Relaxed structures from a DFT study of the reaction Sn* + MoF6(g) → [1 Mo in Sn's place, with 2 F adsorbed]* + SnF4(g) at a top Sn atom (originally bonded to 5 O) on bare rutile SnO2(110)

They can include metastable forms and reference structures, such as a clean host or a free molecule. Learned potentials proposed many of the starting structures, and made any amorphous part.

A slab (F2MoO96Sn47), relaxed in r2SCAN+rVV10 with the first 72 atoms held:
146
Lattice="11.7086 0 0 4.0184 10.9974 0 0 0 32.5" pbc="T T F"
O 7.163 0.916 6
O 9.784 2.749 6
O 12.405 4.582 6
O 3.318 6.415 6
O 5.939 8.248 6
O 8.56 10.081 6
Sn 5.852 0 7.164
Sn 8.473 1.833 7.164
Sn 11.095 3.666 7.164
Sn 13.716 5.498 7.164
Sn 4.628 7.331 7.164
Sn 7.25 9.164 7.164
O 9.682 0.104 7.285
O 4.644 1.728 7.286
O 12.303 1.937 7.285
O 7.265 3.561 7.286
O 3.216 3.77 7.285
O 9.886 5.394 7.286
O 5.837 5.603 7.285
O 12.507 7.226 7.286
O 8.458 7.436 7.285
O 3.42 9.059 7.286
O 11.079 9.269 7.285
O 6.041 10.892 7.286
Sn 11.706 0 7.57
Sn 2.619 1.833 7.57
Sn 5.24 3.666 7.57
Sn 7.861 5.498 7.57
Sn 10.482 7.331 7.57
Sn 13.104 9.164 7.57
O 7.163 0.916 8.616
O 9.784 2.749 8.616
O 12.405 4.582 8.616
O 3.318 6.415 8.616
O 5.939 8.248 8.616
O 8.56 10.08 8.616
O 11.706 0 9.556
O 2.619 1.833 9.556
O 5.24 3.666 9.556
O 7.861 5.499 9.556
O 10.482 7.332 9.556
O 13.103 9.165 9.556
Sn 7.163 0.916 10.634
Sn 9.784 2.749 10.634
Sn 12.405 4.582 10.634
Sn 3.317 6.415 10.634
Sn 5.939 8.248 10.634
Sn 8.56 10.081 10.634
O 9.226 0.756 10.745
O 5.099 1.077 10.744
O 11.847 2.589 10.745
O 7.72 2.91 10.744
O 2.76 4.421 10.745
O 10.341 4.743 10.744
O 5.381 6.254 10.745
O 12.962 6.576 10.744
O 8.002 8.087 10.745
O 3.875 8.409 10.744
O 10.623 9.92 10.745
O 6.496 10.242 10.744
Sn 1.308 0.916 10.898
Sn 3.929 2.749 10.898
Sn 6.551 4.582 10.898
Sn 9.172 6.415 10.898
Sn 11.793 8.248 10.898
Sn 14.414 10.081 10.898
O 11.706 0 12.166
O 2.619 1.833 12.166
O 5.24 3.666 12.166
O 7.861 5.498 12.166
O 10.482 7.331 12.166
O 13.104 9.164 12.166
O 7.176 0.942 12.719
O 12.398 4.563 12.733
O 3.296 6.388 12.725
O 5.942 8.237 12.716
O 8.552 10.091 12.716
O 9.803 2.78 12.771
Sn 5.858 0.005 13.965
Sn 8.497 1.847 14.022
Sn 13.677 5.476 14.042
Sn 4.615 7.324 13.96
Sn 7.246 9.164 13.988
O 9.642 0.157 14.149
O 4.689 1.679 14.149
Sn 11.124 3.685 14.115
O 12.538 7.184 14.138
O 8.416 7.503 14.114
O 3.458 9.001 14.133
O 11.037 9.333 14.121
O 6.076 10.824 14.116
Sn 2.612 1.824 14.22
O 12.268 1.978 14.155
O 7.297 3.512 14.192
Sn 5.239 3.664 14.237
O 3.191 3.812 14.178
O 9.919 5.353 14.159
Sn 7.869 5.509 14.215
O 5.797 5.649 14.154
Sn 10.484 7.338 14.243
Sn 13.101 9.164 14.237
Sn 15.722 10.994 14.247
O 7.143 0.906 15.311
O 3.341 6.418 15.307
O 5.937 8.229 15.329
O 8.556 10.09 15.331
O 9.78 2.737 15.429
O 12.425 4.612 15.408
O 2.652 1.713 16.222
O 7.863 5.572 16.225
O 5.224 3.679 16.313
O 10.421 7.427 16.257
O 13.096 9.139 16.253
O 4.02 10.969 16.265
Sn 7.144 0.893 17.288
Sn 3.327 6.374 17.27
Sn 5.932 8.228 17.311
Sn 8.521 10.115 17.312
O 11.966 2.752 17.382
O 10.42 4.749 17.357
O 13.002 6.451 17.43
O 9.136 0.738 17.504
Sn 9.781 2.692 17.454
O 7.679 2.835 17.526
O 2.738 4.464 17.546
O 5.124 1.067 17.607
Sn 3.835 2.729 17.573
Sn 6.627 4.596 17.574
O 5.357 6.258 17.616
O 7.952 8.158 17.642
O 3.917 8.313 17.609
O 10.537 9.974 17.64
O 6.503 10.177 17.613
Sn 1.283 0.924 17.703
Mo 12.264 4.638 17.68
Sn 9.169 6.453 17.696
Sn 11.787 8.245 17.677
Sn 14.399 10.064 17.704
O 2.647 1.82 18.845
O 7.872 5.459 18.828
O 11.654 0.053 18.859
F 5.233 3.669 18.851
O 10.558 7.233 18.856
O 13.121 9.086 18.86
F 9.924 2.837 19.344
O 12.356 4.625 19.336

A slab (F2MoO96Sn47), relaxed in r2SCAN+rVV10 with the first 72 atoms held:
146
Lattice="11.7086 0 0 4.0184 10.9974 0 0 0 32.5" pbc="T T F"
O 7.163 0.916 6
O 9.784 2.749 6
O 12.405 4.582 6
O 3.318 6.415 6
O 5.939 8.248 6
O 8.56 10.081 6
Sn 5.852 0 7.164
Sn 8.473 1.833 7.164
Sn 11.095 3.666 7.164
Sn 13.716 5.498 7.164
Sn 4.628 7.331 7.164
Sn 7.25 9.164 7.164
O 9.682 0.104 7.285
O 4.644 1.728 7.286
O 12.303 1.937 7.285
O 7.265 3.561 7.286
O 3.216 3.77 7.285
O 9.886 5.394 7.286
O 5.837 5.603 7.285
O 12.507 7.226 7.286
O 8.458 7.436 7.285
O 3.42 9.059 7.286
O 11.079 9.269 7.285
O 6.041 10.892 7.286
Sn 11.706 0 7.57
Sn 2.619 1.833 7.57
Sn 5.24 3.666 7.57
Sn 7.861 5.498 7.57
Sn 10.482 7.331 7.57
Sn 13.104 9.164 7.57
O 7.163 0.916 8.616
O 9.784 2.749 8.616
O 12.405 4.582 8.616
O 3.318 6.415 8.616
O 5.939 8.248 8.616
O 8.56 10.08 8.616
O 11.706 0 9.556
O 2.619 1.833 9.556
O 5.24 3.666 9.556
O 7.861 5.499 9.556
O 10.482 7.332 9.556
O 13.103 9.165 9.556
Sn 7.163 0.916 10.634
Sn 9.784 2.749 10.634
Sn 12.405 4.582 10.634
Sn 3.317 6.415 10.634
Sn 5.939 8.248 10.634
Sn 8.56 10.081 10.634
O 9.226 0.756 10.745
O 5.099 1.077 10.744
O 11.847 2.589 10.745
O 7.72 2.91 10.744
O 2.76 4.421 10.745
O 10.341 4.743 10.744
O 5.381 6.254 10.745
O 12.962 6.576 10.744
O 8.002 8.087 10.745
O 3.875 8.409 10.744
O 10.623 9.92 10.745
O 6.496 10.242 10.744
Sn 1.308 0.916 10.898
Sn 3.929 2.749 10.898
Sn 6.551 4.582 10.898
Sn 9.172 6.415 10.898
Sn 11.793 8.248 10.898
Sn 14.414 10.081 10.898
O 11.706 0 12.166
O 2.619 1.833 12.166
O 5.24 3.666 12.166
O 7.861 5.498 12.166
O 10.482 7.331 12.166
O 13.104 9.164 12.166
O 7.151 0.931 12.709
O 9.801 2.796 12.736
O 12.407 4.581 12.744
O 3.302 6.41 12.74
O 5.945 8.241 12.744
O 8.53 10.076 12.732
Sn 8.482 1.839 13.954
Sn 4.637 7.337 14.02
Sn 9.862 10.995 13.968
O 9.639 0.163 14.104
O 12.265 1.994 14.14
Sn 11.129 3.699 14.092
Sn 13.679 5.485 14.069
O 8.419 7.493 14.13
Sn 7.227 9.153 14.063
O 11.043 9.337 14.11
O 4.686 1.679 14.161
Sn 2.608 1.828 14.224
O 7.29 3.5 14.171
Sn 5.233 3.665 14.24
O 3.184 3.813 14.184
O 9.919 5.359 14.16
Sn 7.862 5.503 14.2
O 5.802 5.64 14.16
O 12.535 7.194 14.166
Sn 10.478 7.35 14.219
O 3.463 9.015 14.161
Sn 13.109 9.174 14.218
O 6.068 10.834 14.15
Sn 11.699 0.009 14.255
O 7.171 0.896 15.319
O 9.762 2.706 15.32
O 3.351 6.389 15.3
O 8.59 10.092 15.335
O 5.965 8.211 15.437
O 12.372 4.637 15.463
O 2.609 1.787 16.23
O 7.885 5.497 16.204
O 10.432 7.439 16.239
O 13.085 9.227 16.231
O 11.642 0.07 16.277
O 5.24 3.643 16.327
Sn 7.162 0.871 17.299
Sn 9.844 2.601 17.283
Sn 3.41 6.339 17.261
Sn 8.533 10.122 17.315
O 10.283 4.586 17.43
O 13.098 6.535 17.376
O 5.391 6.198 17.544
Sn 5.973 8.23 17.547
O 3.894 8.291 17.483
O 6.542 10.227 17.496
O 9.162 0.733 17.647
O 5.154 1.068 17.608
O 11.835 2.745 17.563
Sn 3.816 2.753 17.585
O 7.763 2.816 17.596
O 2.691 4.489 17.59
Sn 6.64 4.574 17.593
Sn 9.164 6.391 17.594
O 8.097 8.158 17.629
Sn 11.853 8.244 17.573
Sn 1.285 0.948 17.717
O 10.559 9.932 17.69
Sn 14.455 10.012 17.725
Mo 12.168 4.885 17.792
O 10.979 6.621 18.548
O 7.907 5.46 18.818
O 13.097 9.079 18.848
O 11.681 0.03 18.877
O 2.664 1.82 18.864
F 5.258 3.641 18.865
O 12.444 4.569 19.388
F 5.936 8.222 19.462

A slab (F2MoO96Sn47), relaxed in r2SCAN+rVV10 with the first 72 atoms held:
146
Lattice="11.7086 0 0 4.0184 10.9974 0 0 0 32.5" pbc="T T F"
O 7.163 0.916 6
O 9.784 2.749 6
O 12.405 4.582 6
O 3.318 6.415 6
O 5.939 8.248 6
O 8.56 10.081 6
Sn 5.852 0 7.164
Sn 8.473 1.833 7.164
Sn 11.095 3.666 7.164
Sn 13.716 5.498 7.164
Sn 4.628 7.331 7.164
Sn 7.25 9.164 7.164
O 9.682 0.104 7.285
O 4.644 1.728 7.286
O 12.303 1.937 7.285
O 7.265 3.561 7.286
O 3.216 3.77 7.285
O 9.886 5.394 7.286
O 5.837 5.603 7.285
O 12.507 7.226 7.286
O 8.458 7.436 7.285
O 3.42 9.059 7.286
O 11.079 9.269 7.285
O 6.041 10.892 7.286
Sn 11.706 0 7.57
Sn 2.619 1.833 7.57
Sn 5.24 3.666 7.57
Sn 7.861 5.498 7.57
Sn 10.482 7.331 7.57
Sn 13.104 9.164 7.57
O 7.163 0.916 8.616
O 9.784 2.749 8.616
O 12.405 4.582 8.616
O 3.318 6.415 8.616
O 5.939 8.248 8.616
O 8.56 10.08 8.616
O 11.706 0 9.556
O 2.619 1.833 9.556
O 5.24 3.666 9.556
O 7.861 5.499 9.556
O 10.482 7.332 9.556
O 13.103 9.165 9.556
Sn 7.163 0.916 10.634
Sn 9.784 2.749 10.634
Sn 12.405 4.582 10.634
Sn 3.317 6.415 10.634
Sn 5.939 8.248 10.634
Sn 8.56 10.081 10.634
O 9.226 0.756 10.745
O 5.099 1.077 10.744
O 11.847 2.589 10.745
O 7.72 2.91 10.744
O 2.76 4.421 10.745
O 10.341 4.743 10.744
O 5.381 6.254 10.745
O 12.962 6.576 10.744
O 8.002 8.087 10.745
O 3.875 8.409 10.744
O 10.623 9.92 10.745
O 6.496 10.242 10.744
Sn 1.308 0.916 10.898
Sn 3.929 2.749 10.898
Sn 6.551 4.582 10.898
Sn 9.172 6.415 10.898
Sn 11.793 8.248 10.898
Sn 14.414 10.081 10.898
O 11.706 0 12.166
O 2.619 1.833 12.166
O 5.24 3.666 12.166
O 7.861 5.498 12.166
O 10.482 7.331 12.166
O 13.104 9.164 12.166
O 7.131 0.912 12.719
O 9.802 2.794 12.73
O 3.281 6.391 12.729
O 5.967 8.254 12.722
O 12.41 4.58 12.751
O 8.554 10.089 12.752
Sn 8.476 1.832 13.935
Sn 4.627 7.329 13.936
O 9.643 0.158 14.105
O 12.264 1.99 14.142
Sn 11.127 3.695 14.09
Sn 13.675 5.48 14.091
O 5.8 5.645 14.139
O 8.417 7.491 14.134
O 3.469 9.008 14.13
Sn 7.261 9.178 14.059
O 11.048 9.33 14.141
O 6.067 10.832 14.144
Sn 9.854 10.988 14.053
O 4.684 1.687 14.18
Sn 2.609 1.826 14.229
O 7.29 3.502 14.162
Sn 5.236 3.668 14.24
O 3.184 3.817 14.192
O 9.919 5.356 14.16
Sn 7.863 5.499 14.197
O 12.537 7.188 14.166
Sn 10.477 7.347 14.225
Sn 13.115 9.17 14.218
Sn 11.7 0.005 14.251
O 7.197 0.918 15.314
O 9.76 2.703 15.31
O 3.376 6.412 15.302
O 5.934 8.196 15.325
O 8.558 10.088 15.437
O 12.371 4.631 15.474
O 2.597 1.78 16.232
O 7.872 5.486 16.203
O 10.433 7.408 16.244
O 13.161 9.17 16.23
O 11.648 0.043 16.276
O 5.232 3.707 16.328
Sn 7.169 0.864 17.293
Sn 9.849 2.594 17.273
Sn 3.425 6.325 17.265
Sn 5.986 8.214 17.309
O 10.286 4.578 17.429
O 13.116 6.527 17.381
O 5.182 1.11 17.527
O 10.628 9.926 17.541
Sn 8.531 10.12 17.536
O 6.463 10.157 17.509
O 9.174 0.728 17.632
Sn 3.838 2.728 17.577
O 11.838 2.738 17.559
O 7.779 2.81 17.595
O 2.715 4.479 17.596
Sn 6.658 4.554 17.603
O 5.426 6.237 17.636
Sn 9.166 6.373 17.595
O 7.999 8.074 17.565
Sn 11.862 8.247 17.566
O 3.962 8.28 17.608
Sn 1.283 0.936 17.718
Sn 14.457 10.019 17.731
Mo 12.172 4.88 17.791
O 10.991 6.612 18.542
O 2.677 1.792 18.848
O 7.921 5.436 18.834
O 13.129 9.048 18.847
O 11.675 0.034 18.891
F 5.262 3.658 18.868
O 12.457 4.555 19.383
F 8.606 10.043 19.453
